Relaxed point defects in Cu2ZnSiSeS3 (Cm)

Each is one defect in a periodic cell, named by the atoms that it adds and removes. Nearby atoms may have rearranged, and its site needn't be the most stable one. Unless it was free, the lattice is the bulk crystal's, which may come from another functional.

Si in place of one S atom (Cu12S17Se6Si7Zn6, charge -1, atomic moments summing to 0.6 μB), relaxed in r2SCAN:
48
Lattice="7.4847 -3.7285 -5.3202 3.7944 -7.457 5.3201 -3.7944 -7.457 -5.3201" pbc="T T T"
Se 3.575 -11.207 -6.651
S 3.819 -7.403 -6.731
Cu 3.733 -13.193 -5.306
Cu -0.058 -9.448 -5.281
Cu 3.712 -9.189 -5.338
Cu 3.68 -5.669 -5.281
Cu 7.479 -5.456 -5.281
S 5.617 -9.432 -4.083
S 5.631 -16.907 -4.031
S 1.841 -13.192 -4.036
S 5.61 -12.915 -4.049
S -1.94 -9.45 -4.012
S 1.833 -9.188 -4.034
S 1.789 -5.714 -4.023
S 5.576 -5.433 -4.036
Si 5.593 -11.158 -2.791
Zn 5.66 -7.45 -2.79
Zn -1.863 -7.349 -2.802
Zn 5.718 -14.903 -2.743
Zn 1.886 -11.193 -2.744
Si 1.784 -7.462 -2.736
Zn 1.852 -3.723 -2.726
Si 5.575 -3.723 -2.722
S 3.881 -11.158 -1.5
S 7.608 -7.465 -1.47
S 3.836 -3.721 -1.453
Se 3.657 -14.962 -1.421
Se -0.151 -11.206 -1.388
Se 7.404 -11.163 -1.391
S 0.111 -7.501 -1.415
Se 3.645 -7.455 -1.394
Se -0.134 -3.685 -1.337
Cu -0.045 -13.224 -0.086
Cu 3.795 -12.949 -0.113
Cu 3.738 -9.436 0.008
Cu 0.03 -9.252 0.022
Cu 7.55 -9.198 0.011
Cu 0.025 -5.696 -0.044
Cu 3.767 -5.483 -0.008
Si 1.88 -12.986 1.114
S 1.883 -9.401 1.304
S 5.641 -9.209 1.252
S 1.877 -5.46 1.263
Si 1.844 -11.227 2.534
Si 5.612 -7.483 2.543
Zn 1.931 -7.444 2.518
Si 1.838 -3.722 2.538
S 3.886 -7.512 3.808

Si in place of one Se atom (Cu12S18Se5Si7Zn6, charge -2), relaxed in r2SCAN:
48
Lattice="7.4847 -3.7285 -5.3202 3.7944 -7.457 5.3201 -3.7944 -7.457 -5.3201" pbc="T T T"
Si 1.913 -11.191 -7.956
Zn 5.409 -11.195 -7.926
S 3.836 -7.419 -6.804
Si 3.6 -11.184 -6.512
Cu 3.714 -13.131 -5.412
Cu 3.712 -9.245 -5.408
Cu 7.46 -16.883 -5.31
Cu -0.02 -9.472 -5.333
Cu 7.479 -9.435 -5.324
Cu 3.724 -5.711 -5.315
Cu 7.477 -5.513 -5.278
S 1.86 -13.227 -4.058
S -1.895 -9.482 -4.055
S 1.863 -9.146 -4.068
S 1.823 -5.72 -4.06
S 5.574 -5.451 -4.06
S -1.919 -5.438 -4.076
S 5.573 -16.915 -4.048
S 5.6 -12.951 -4.04
S 5.602 -9.419 -4.034
Zn 1.936 -11.179 -2.864
Zn 5.67 -14.967 -2.774
Si 5.582 -11.185 -2.804
Si 1.797 -7.449 -2.751
Zn 5.708 -7.397 -2.789
Zn 1.905 -3.739 -2.765
S 3.863 -11.183 -1.5
S 7.654 -7.502 -1.478
S 0.093 -7.439 -1.474
S 3.814 -3.737 -1.489
Se 3.622 -14.922 -1.38
Se -0.082 -11.192 -1.429
Se 7.377 -11.186 -1.388
Se 3.657 -7.447 -1.404
Se -0.134 -3.724 -1.403
Cu 3.747 -12.926 -0.032
Cu 3.748 -9.431 -0.036
Cu -0.014 -9.203 -0.033
Cu 7.517 -9.213 0.004
Cu 3.772 -5.465 -0.017
S 1.871 -9.43 1.259
S 5.61 -9.199 1.262
S 1.887 -5.494 1.266
Si 1.837 -11.19 2.527
Si 1.864 -3.739 2.532
Zn 1.931 -7.463 2.57
Si 5.58 -7.471 2.57
S 3.875 -7.484 3.894

Si in place of one Se atom (Cu12S18Se5Si7Zn6, charge -1, atomic moments summing to 0.6 μB), relaxed in r2SCAN:
48
Lattice="7.4847 -3.7285 -5.3202 3.7944 -7.457 5.3201 -3.7944 -7.457 -5.3201" pbc="T T T"
Zn 5.472 -11.184 -8.005
S 3.819 -7.517 -6.789
Si 3.632 -11.191 -6.603
Cu 3.72 -5.758 -5.357
Cu 7.466 -16.886 -5.317
Cu 3.731 -13.078 -5.326
Cu -0.018 -9.476 -5.348
Cu 3.747 -9.289 -5.334
Cu 7.477 -5.51 -5.298
S 5.567 -16.914 -4.072
S -1.894 -9.473 -4.074
S 1.847 -9.175 -4.056
S 1.838 -5.726 -4.063
S 5.572 -5.465 -4.075
S -1.909 -5.442 -4.089
S 1.83 -13.205 -4.037
S 5.627 -12.938 -4.022
S 5.634 -9.43 -4.014
Zn 5.652 -14.971 -2.786
Zn 1.903 -11.182 -2.809
Si 5.583 -11.187 -2.767
Si 1.805 -7.451 -2.76
Zn 5.678 -7.399 -2.771
Zn 1.895 -3.734 -2.775
Si 5.649 -3.735 -2.704
S 3.858 -11.183 -1.483
S 0.098 -7.444 -1.489
S 7.634 -7.399 -1.457
S 3.814 -3.74 -1.501
Se 3.629 -14.923 -1.386
Se -0.114 -11.185 -1.399
Se 7.392 -11.185 -1.363
Se 3.643 -7.45 -1.391
Se -0.137 -3.733 -1.399
Cu 3.763 -12.934 -0.03
Cu 3.744 -9.432 -0.019
Cu 0 -9.191 -0.033
Cu 7.505 -9.164 -0.035
Cu 0.01 -5.716 -0.013
Cu 3.758 -5.457 -0.018
S 1.864 -9.442 1.277
S 5.617 -9.189 1.259
S 1.875 -5.477 1.282
Si 1.842 -11.207 2.53
Si 1.86 -3.715 2.535
Zn 1.937 -7.462 2.568
Si 5.586 -7.473 2.571
S 3.881 -7.477 3.885

Si in place of one Cu atom (Cu11S18Se6Si7Zn6, charge +3), loosely relaxed in r2SCAN:
48
Lattice="7.4847 -3.7285 -5.3202 3.7944 -7.457 5.3201 -3.7944 -7.457 -5.3201" pbc="T T T"
S 3.812 -7.474 -6.766
Se 3.615 -11.167 -6.695
Cu 3.722 -13.148 -5.324
Cu -0.014 -9.505 -5.327
Cu 7.485 -9.464 -5.318
Cu 3.715 -9.202 -5.284
Cu 3.674 -5.732 -5.304
Cu 7.476 -5.526 -5.314
S 5.689 -16.889 -4.14
S 1.822 -13.138 -4.059
S 5.597 -12.883 -4.065
S -1.895 -9.53 -4.057
S 5.603 -9.45 -4.051
S 1.784 -5.737 -4.053
S -1.993 -5.49 -4.142
S 5.586 -5.508 -4.082
S 1.821 -9.208 -4.046
Si 1.932 -14.855 -2.799
Zn 2.046 -11.17 -2.814
Si 5.576 -11.161 -2.751
Zn 9.281 -11.173 -2.771
Si 1.8 -7.468 -2.762
Zn 5.6 -7.499 -2.764
Si 9.223 -7.529 -2.794
Si 5.627 -3.845 -2.759
Zn 1.906 -3.737 -2.813
Zn 5.69 -14.759 -2.729
Si 9.298 -14.822 -2.726
Zn -1.875 -7.618 -2.719
S 0.07 -7.473 -1.473
S 7.576 -7.447 -1.457
S 3.884 -3.705 -1.544
Se 3.683 -14.959 -1.371
S 3.878 -11.18 -1.426
Se 3.607 -7.437 -1.372
Se -0.126 -3.759 -1.419
Se -0.11 -11.197 -1.34
Se 7.367 -11.189 -1.324
Si -0.001 -13.097 -0.056
Cu 3.76 -5.436 -0.059
Cu 3.729 -12.982 -0.042
Cu 3.797 -9.407 -0.017
Cu 0.034 -9.166 0.042
Cu 7.53 -9.183 -0.002
S 1.917 -9.416 1.277
S 5.636 -9.145 1.289
S 1.893 -5.503 1.255
S 3.908 -7.407 3.978

Si in place of one Cu atom (Cu11S18Se6Si7Zn6, charge +2, atomic moments summing to 0.6 μB), relaxed in r2SCAN:
48
Lattice="7.4847 -3.7285 -5.3202 3.7944 -7.457 5.3201 -3.7944 -7.457 -5.3201" pbc="T T T"
Se 3.6 -11.139 -6.703
S 3.827 -7.434 -6.744
Cu 3.733 -13.129 -5.349
Cu 7.496 -12.982 -5.301
Cu -0.024 -9.472 -5.323
Cu 3.703 -9.185 -5.286
Cu 3.694 -5.689 -5.284
Si 7.479 -17.041 -5.243
S 1.837 -13.17 -4.093
S 5.591 -12.882 -4.063
S 5.598 -9.426 -4.053
S 5.612 -5.427 -4.084
S 5.567 -16.806 -4.028
S -1.879 -9.495 -4.009
S 1.817 -9.229 -4.026
S 1.796 -5.751 -4.044
S -1.908 -5.41 -4.013
Zn 1.985 -11.223 -2.789
Si 5.572 -11.15 -2.768
Si 1.802 -7.485 -2.753
Si 9.273 -7.524 -2.766
Zn 5.624 -7.44 -2.787
Zn 1.902 -3.744 -2.803
Si 9.34 -14.809 -2.694
Zn 5.665 -14.739 -2.672
Zn -1.859 -7.534 -2.716
Si 5.586 -3.757 -2.749
S 7.59 -7.431 -1.47
S 3.858 -3.708 -1.503
Se 3.61 -14.94 -1.376
S 3.872 -11.191 -1.449
Se 7.394 -11.19 -1.383
S 0.087 -7.504 -1.442
Se 3.626 -7.447 -1.384
Se -0.096 -3.727 -1.368
Se -0.106 -11.311 -1.284
Cu 7.546 -9.195 -0.064
Cu 3.764 -5.454 -0.052
Cu 3.732 -12.965 -0.027
Cu 3.786 -9.427 -0.028
Cu -0.013 -5.733 -0.017
Cu 0.038 -1.723 0.008
S 5.669 -9.211 1.217
S 1.881 -5.465 1.228
S 1.902 -9.441 1.253
Si 5.671 -7.467 2.454
Zn 1.827 -7.444 2.463
S 3.879 -7.537 3.717

Si in place of one Zn atom (Cu12S18Se6Si7Zn5, charge +2), relaxed in r2SCAN:
48
Lattice="7.4847 -3.7285 -5.3202 3.7944 -7.457 5.3201 -3.7944 -7.457 -5.3201" pbc="T T T"
S 3.815 -7.476 -6.76
Se 3.712 -11.186 -6.731
Cu 3.743 -13.167 -5.303
Cu 7.445 -12.93 -5.326
Cu -0.057 -9.394 -5.338
Cu 7.415 -9.45 -5.322
Cu 3.741 -9.216 -5.31
Cu 3.728 -5.701 -5.334
S 5.628 -16.898 -4.07
S 1.83 -13.165 -4.081
S 1.824 -9.214 -4.073
S 1.837 -5.699 -4.058
S 5.594 -12.912 -4.027
S 5.575 -9.448 -3.997
S -1.911 -9.29 -3.991
S -1.896 -5.615 -3.998
S 5.609 -5.483 -4.045
Zn 5.661 -14.908 -2.775
Zn 1.916 -11.21 -2.768
Si 1.817 -7.457 -2.843
Zn 1.942 -3.691 -2.773
Si 5.567 -3.722 -2.831
Si 9.34 -14.905 -2.685
Si 5.565 -11.194 -2.724
Si -1.866 -7.451 -2.749
Zn 5.6 -7.464 -2.719
Si 9.314 -7.471 -2.688
S -0.038 -7.467 -1.517
S 3.919 -3.714 -1.453
Se 3.634 -14.913 -1.418
Se -0.113 -11.187 -1.361
S 3.839 -11.195 -1.436
Se 7.415 -11.186 -1.382
S 7.587 -7.442 -1.44
Se -0.087 -3.724 -1.358
Se 3.531 -7.453 -1.348
Cu 0.039 -13.209 -0.01
Cu 3.753 -12.975 -0.015
Cu 3.752 -9.446 0.01
Cu 7.529 -9.212 -0.014
Cu 3.736 -5.459 -0.006
Cu 0.015 -1.706 -0.009
S 5.639 -9.188 1.241
S 1.837 -5.383 1.241
S 1.856 -9.521 1.265
Si 5.611 -7.454 2.518
Zn 1.922 -7.446 2.513
S 3.883 -7.453 3.803

Si in place of one Zn atom (Cu12S18Se6Si7Zn5, charge +1, atomic moments summing to 0.6 μB), relaxed in r2SCAN:
48
Lattice="7.4847 -3.7285 -5.3202 3.7944 -7.457 5.3201 -3.7944 -7.457 -5.3201" pbc="T T T"
Se 3.766 -11.189 -6.79
S 3.816 -7.435 -6.753
Cu 7.428 -12.908 -5.358
Cu 7.427 -9.478 -5.361
Cu 3.747 -13.158 -5.333
Cu -0.055 -9.435 -5.322
Cu 3.755 -9.226 -5.348
Cu 3.718 -5.691 -5.301
S 1.844 -13.173 -4.063
S 1.841 -9.21 -4.085
S 5.616 -16.895 -4.044
S 5.589 -12.921 -4.023
S -1.914 -9.543 -4
S 5.589 -9.454 -4.02
S 1.824 -5.7 -4.041
S 5.613 -5.475 -4.046
S -1.911 -5.366 -3.99
Si -1.851 -7.456 -3.003
Zn 1.902 -11.198 -2.763
Si 1.786 -7.464 -2.83
Si 5.604 -3.728 -2.806
Zn 5.649 -14.908 -2.734
Si 9.329 -14.795 -2.713
Si 5.566 -11.19 -2.734
Si 9.309 -7.576 -2.725
Zn 5.622 -7.468 -2.734
Zn 1.942 -3.705 -2.736
S -0.062 -7.468 -1.573
Se 3.62 -14.907 -1.361
Se -0.127 -11.203 -1.371
S 3.842 -11.177 -1.445
Se 7.385 -11.177 -1.353
Se 3.548 -7.456 -1.381
S 7.594 -7.476 -1.442
Se -0.104 -3.707 -1.36
S 3.937 -3.734 -1.447
Cu 0.045 -13.165 0.033
Cu 3.74 -12.928 0.008
Cu 3.753 -9.43 0.01
Cu 7.513 -9.207 0.026
Cu 3.751 -5.485 -0.001
Cu 0.035 -1.729 0.018
S 1.843 -5.525 1.249
S 1.842 -9.394 1.26
S 5.624 -9.187 1.286
Zn 1.921 -7.461 2.575
Si 5.604 -7.449 2.561
S 3.895 -7.441 3.87

Cu in place of one Zn atom (Cu25S36Se12Si12Zn11, charge -1), relaxed in r2SCAN:
96
Lattice="-11.3138 0 -5.32 -0.0695 7.457 -10.6403 -0.0695 -7.457 -10.6403" pbc="T T T"
Cu -9.486 -0.01 -24.092
S -7.602 0.002 -22.77
Se -4.022 0.001 -22.66
Cu -7.657 -1.72 -21.303
Cu -7.652 1.725 -21.302
S -5.79 -1.996 -20.014
S -9.545 -1.732 -20.013
S -9.548 1.731 -20.019
S -5.789 1.998 -20.011
Zn -9.491 -3.717 -18.727
Si -9.578 0.002 -18.73
Zn -5.728 -0.001 -18.734
Si -2.033 0.001 -18.688
Zn -9.492 3.711 -18.728
S -7.533 -3.731 -17.421
S -11.299 0.001 -17.428
S -3.791 0.002 -17.421
Se -0.193 -0.001 -17.389
S -7.533 3.734 -17.423
Se -3.989 -3.733 -17.341
Se -7.751 0.002 -17.35
Se -3.989 3.733 -17.343
Cu -7.625 -1.978 -15.965
Cu -0.108 -1.948 -15.99
Cu -3.87 -1.745 -15.964
Cu -11.381 1.749 -15.966
Cu -3.865 1.748 -15.963
Cu -0.115 1.949 -15.993
Cu -7.63 1.985 -15.966
Cu -11.37 -5.713 -15.936
Cu -7.64 -5.463 -15.94
Cu -7.634 5.466 -15.939
Cu -11.374 5.714 -15.94
S -5.748 -5.725 -14.683
S -9.508 -5.485 -14.662
S -9.511 -1.982 -14.688
S -1.99 -1.997 -14.697
S -5.752 -1.734 -14.683
S -5.754 1.736 -14.687
S -9.51 1.98 -14.683
S -1.986 1.996 -14.693
S -9.51 5.48 -14.669
S -5.747 5.726 -14.68
Si -9.544 -3.754 -13.429
Zn -5.712 -3.742 -13.401
Si -2.023 -3.724 -13.401
Zn -9.455 -0.004 -13.411
Si -5.786 0.002 -13.4
Zn -1.933 -0.004 -13.422
Zn -5.712 3.738 -13.4
Si -2.024 3.726 -13.401
Si -9.545 3.756 -13.429
S -11.255 -3.728 -12.103
S -3.745 -3.729 -12.101
S -7.499 0.002 -12.097
S -11.256 3.731 -12.104
S -3.745 3.732 -12.101
Se -7.725 -3.731 -12.022
Se -0.201 -3.737 -12.02
Se -3.953 0.001 -12.026
Se -7.725 3.734 -12.022
Se -0.201 3.736 -12.02
Cu -3.83 -5.477 -10.638
Cu -11.343 -1.989 -10.643
Cu -3.829 -1.982 -10.641
Cu -7.595 -1.753 -10.646
Cu -0.071 -1.748 -10.647
Cu -7.59 1.758 -10.646
Cu -11.347 1.991 -10.646
Cu -3.834 1.985 -10.642
Cu -3.826 5.481 -10.638
S -1.961 -5.727 -9.362
S -5.717 -1.992 -9.367
S -9.473 -1.736 -9.36
S -1.955 -1.737 -9.365
S -9.475 1.736 -9.365
S -1.956 1.736 -9.368
S -5.716 1.993 -9.362
S -1.958 5.727 -9.359
Si -5.748 -3.732 -8.081
Zn -1.888 -3.748 -8.084
Si -9.505 0.002 -8.07
Zn -5.675 -0.002 -8.072
Si -1.986 0.001 -8.08
Si -5.747 3.736 -8.081
Zn -1.889 3.743 -8.085
S -11.222 0.002 -6.774
S -3.706 0.001 -6.782
Se -7.685 0 -6.685
Se -0.164 0 -6.697
Cu -3.799 -1.741 -5.315
Cu -3.794 1.743 -5.313
S -1.918 -1.994 -4.047
S -1.915 1.993 -4.044
Si -5.745 0.002 -2.73
Zn -1.869 -0.002 -2.749
